Relaxed structures from a DFT study of Ru (P63/mmc); under a constant hydrostatic pressure of 4 GPa, in tension along [0001]

They can include metastable forms, forms that only their symmetry keeps from distorting, and reference structures, such as a clean host or a free molecule. Many lattices were held, and may come from another functional.

The crystal (Ru), relaxed in r2SCAN with its tensile strain held at 1% and its other strains free, under a hydrostatic pressure of 4 GPa:
{"group": "P6_3/mmc", "cell": {"a": 2.687, "c": 4.288}, "sites": [["Ru", "2c", "1/3", "2/3", 0.25]]}

The crystal (Ru), relaxed in r2SCAN with its tensile strain held at 2.5% and its other strains free, under a hydrostatic pressure of 4 GPa:
{"group": "P6_3/mmc", "cell": {"a": 2.678, "c": 4.352}, "sites": [["Ru", "2c", "1/3", "2/3", 0.25]]}

The crystal (Ru), relaxed in r2SCAN with its tensile strain held at 5% and its other strains free, under a hydrostatic pressure of 4 GPa:
{"group": "P6_3/mmc", "cell": {"a": 2.666, "c": 4.458}, "sites": [["Ru", "2c", "1/3", "2/3", 0.25]]}

The crystal (Ru), relaxed in r2SCAN with its tensile strain held at 7.5% and its other strains free, under a hydrostatic pressure of 4 GPa:
{"group": "P6_3/mmc", "cell": {"a": 2.656, "c": 4.564}, "sites": [["Ru", "2c", "1/3", "2/3", 0.25]]}

The crystal (Ru), relaxed in r2SCAN with its tensile strain held at 10% and its other strains free, under a hydrostatic pressure of 4 GPa:
{"group": "P6_3/mmc", "cell": {"a": 2.647, "c": 4.67}, "sites": [["Ru", "2c", "1/3", "2/3", 0.25]]}

The crystal (Ru), relaxed in r2SCAN with its tensile strain held at 12.5% and its other strains free, under a hydrostatic pressure of 4 GPa:
{"group": "P6_3/mmc", "cell": {"a": 2.639, "c": 4.777}, "sites": [["Ru", "2c", "1/3", "2/3", 0.25]]}

The crystal (Ru), relaxed in r2SCAN with its tensile strain held at 15% and its other strains free, under a hydrostatic pressure of 4 GPa:
{"group": "P6_3/mmc", "cell": {"a": 2.627, "c": 4.883}, "sites": [["Ru", "2c", "1/3", "2/3", 0.25]]}

The crystal (Ru), relaxed in r2SCAN with its tensile strain held at 20% and its other strains free, under a hydrostatic pressure of 4 GPa:
{"group": "P6_3/mmc", "cell": {"a": 2.605, "c": 5.095}, "sites": [["Ru", "2c", "1/3", "2/3", 0.25]]}

The crystal (Ru), relaxed in r2SCAN with its tensile strain held at 22.5% and its other strains free, under a hydrostatic pressure of 4 GPa:
{"group": "P6_3/mmc", "cell": {"a": 2.593, "c": 5.201}, "sites": [["Ru", "2c", "1/3", "2/3", 0.25]]}

The crystal (Ru), relaxed in r2SCAN with its tensile strain held at 17.5% and its other strains free, under a hydrostatic pressure of 4 GPa:
{"group": "P6_3/mmc", "cell": {"a": 2.616, "c": 4.989}, "sites": [["Ru", "2c", "1/3", "2/3", 0.25]]}

The crystal (Ru), relaxed in PBEsol with its tensile strain held at 1% and its other strains free, under a hydrostatic pressure of 4 GPa:
{"group": "P6_3/mmc", "cell": {"a": 2.675, "c": 4.275}, "sites": [["Ru", "2c", "1/3", "2/3", 0.25]]}

The crystal (Ru), relaxed in PBEsol with its tensile strain held at 2.5% and its other strains free, under a hydrostatic pressure of 4 GPa:
{"group": "P6_3/mmc", "cell": {"a": 2.667, "c": 4.338}, "sites": [["Ru", "2c", "1/3", "2/3", 0.25]]}

The crystal (Ru), relaxed in PBEsol with its tensile strain held at 5% and its other strains free, under a hydrostatic pressure of 4 GPa:
{"group": "P6_3/mmc", "cell": {"a": 2.655, "c": 4.444}, "sites": [["Ru", "2c", "1/3", "2/3", 0.25]]}

The crystal (Ru), relaxed in PBEsol with its tensile strain held at 7.5% and its other strains free, under a hydrostatic pressure of 4 GPa:
{"group": "P6_3/mmc", "cell": {"a": 2.645, "c": 4.55}, "sites": [["Ru", "2c", "1/3", "2/3", 0.25]]}

The crystal (Ru), relaxed in PBEsol with its tensile strain held at 10% and its other strains free, under a hydrostatic pressure of 4 GPa:
{"group": "P6_3/mmc", "cell": {"a": 2.635, "c": 4.656}, "sites": [["Ru", "2c", "1/3", "2/3", 0.25]]}

The crystal (Ru), relaxed in PBEsol with its tensile strain held at 12.5% and its other strains free, under a hydrostatic pressure of 4 GPa:
{"group": "P6_3/mmc", "cell": {"a": 2.626, "c": 4.761}, "sites": [["Ru", "2c", "1/3", "2/3", 0.25]]}

The crystal (Ru), relaxed in PBEsol with its tensile strain held at 15% and its other strains free, under a hydrostatic pressure of 4 GPa:
{"group": "P6_3/mmc", "cell": {"a": 2.616, "c": 4.867}, "sites": [["Ru", "2c", "1/3", "2/3", 0.25]]}

The crystal (Ru), relaxed in PBEsol with its tensile strain held at 20% and its other strains free, under a hydrostatic pressure of 4 GPa:
{"group": "P6_3/mmc", "cell": {"a": 2.594, "c": 5.079}, "sites": [["Ru", "2c", "1/3", "2/3", 0.25]]}

The crystal (Ru), relaxed in PBEsol with its tensile strain held at 22.5% and its other strains free, under a hydrostatic pressure of 4 GPa:
{"group": "P6_3/mmc", "cell": {"a": 2.583, "c": 5.185}, "sites": [["Ru", "2c", "1/3", "2/3", 0.25]]}

The crystal (Ru), relaxed in PBEsol with its tensile strain held at 25% and its other strains free, under a hydrostatic pressure of 4 GPa:
{"group": "P6_3/mmc", "cell": {"a": 2.576, "c": 5.291}, "sites": [["Ru", "2c", "1/3", "2/3", 0.25]]}

The crystal (Ru), relaxed in PBEsol with its tensile strain held at 17.5% and its other strains free, under a hydrostatic pressure of 4 GPa:
{"group": "P6_3/mmc", "cell": {"a": 2.605, "c": 4.973}, "sites": [["Ru", "2c", "1/3", "2/3", 0.25]]}

The crystal (Ru), relaxed in RPBE with its tensile strain held at 1% and its other strains free, under a hydrostatic pressure of 4 GPa:
{"group": "P6_3/mmc", "cell": {"a": 2.716, "c": 4.337}, "sites": [["Ru", "2c", "1/3", "2/3", 0.25]]}

The crystal (Ru), relaxed in RPBE with its tensile strain held at 2.5% and its other strains free, under a hydrostatic pressure of 4 GPa:
{"group": "P6_3/mmc", "cell": {"a": 2.708, "c": 4.401}, "sites": [["Ru", "2c", "1/3", "2/3", 0.25]]}

The crystal (Ru), relaxed in RPBE with its tensile strain held at 5% and its other strains free, under a hydrostatic pressure of 4 GPa:
{"group": "P6_3/mmc", "cell": {"a": 2.696, "c": 4.509}, "sites": [["Ru", "2c", "1/3", "2/3", 0.25]]}

The crystal (Ru), relaxed in RPBE with its tensile strain held at 7.5% and its other strains free, under a hydrostatic pressure of 4 GPa:
{"group": "P6_3/mmc", "cell": {"a": 2.686, "c": 4.616}, "sites": [["Ru", "2c", "1/3", "2/3", 0.25]]}

The crystal (Ru), relaxed in RPBE with its tensile strain held at 10% and its other strains free, under a hydrostatic pressure of 4 GPa:
{"group": "P6_3/mmc", "cell": {"a": 2.677, "c": 4.723}, "sites": [["Ru", "2c", "1/3", "2/3", 0.25]]}

The crystal (Ru), relaxed in RPBE with its tensile strain held at 12.5% and its other strains free, under a hydrostatic pressure of 4 GPa:
{"group": "P6_3/mmc", "cell": {"a": 2.669, "c": 4.831}, "sites": [["Ru", "2c", "1/3", "2/3", 0.25]]}

The crystal (Ru), relaxed in RPBE with its tensile strain held at 15% and its other strains free, under a hydrostatic pressure of 4 GPa:
{"group": "P6_3/mmc", "cell": {"a": 2.658, "c": 4.938}, "sites": [["Ru", "2c", "1/3", "2/3", 0.25]]}

The crystal (Ru), relaxed in RPBE with its tensile strain held at 20% and its other strains free, under a hydrostatic pressure of 4 GPa:
{"group": "P6_3/mmc", "cell": {"a": 2.636, "c": 5.153}, "sites": [["Ru", "2c", "1/3", "2/3", 0.25]]}

The crystal (Ru), relaxed in RPBE with its tensile strain held at 22.5% and its other strains free, under a hydrostatic pressure of 4 GPa:
{"group": "P6_3/mmc", "cell": {"a": 2.625, "c": 5.26}, "sites": [["Ru", "2c", "1/3", "2/3", 0.25]]}

The crystal (Ru), relaxed in RPBE with its tensile strain held at 17.5% and its other strains free, under a hydrostatic pressure of 4 GPa:
{"group": "P6_3/mmc", "cell": {"a": 2.647, "c": 5.045}, "sites": [["Ru", "2c", "1/3", "2/3", 0.25]]}
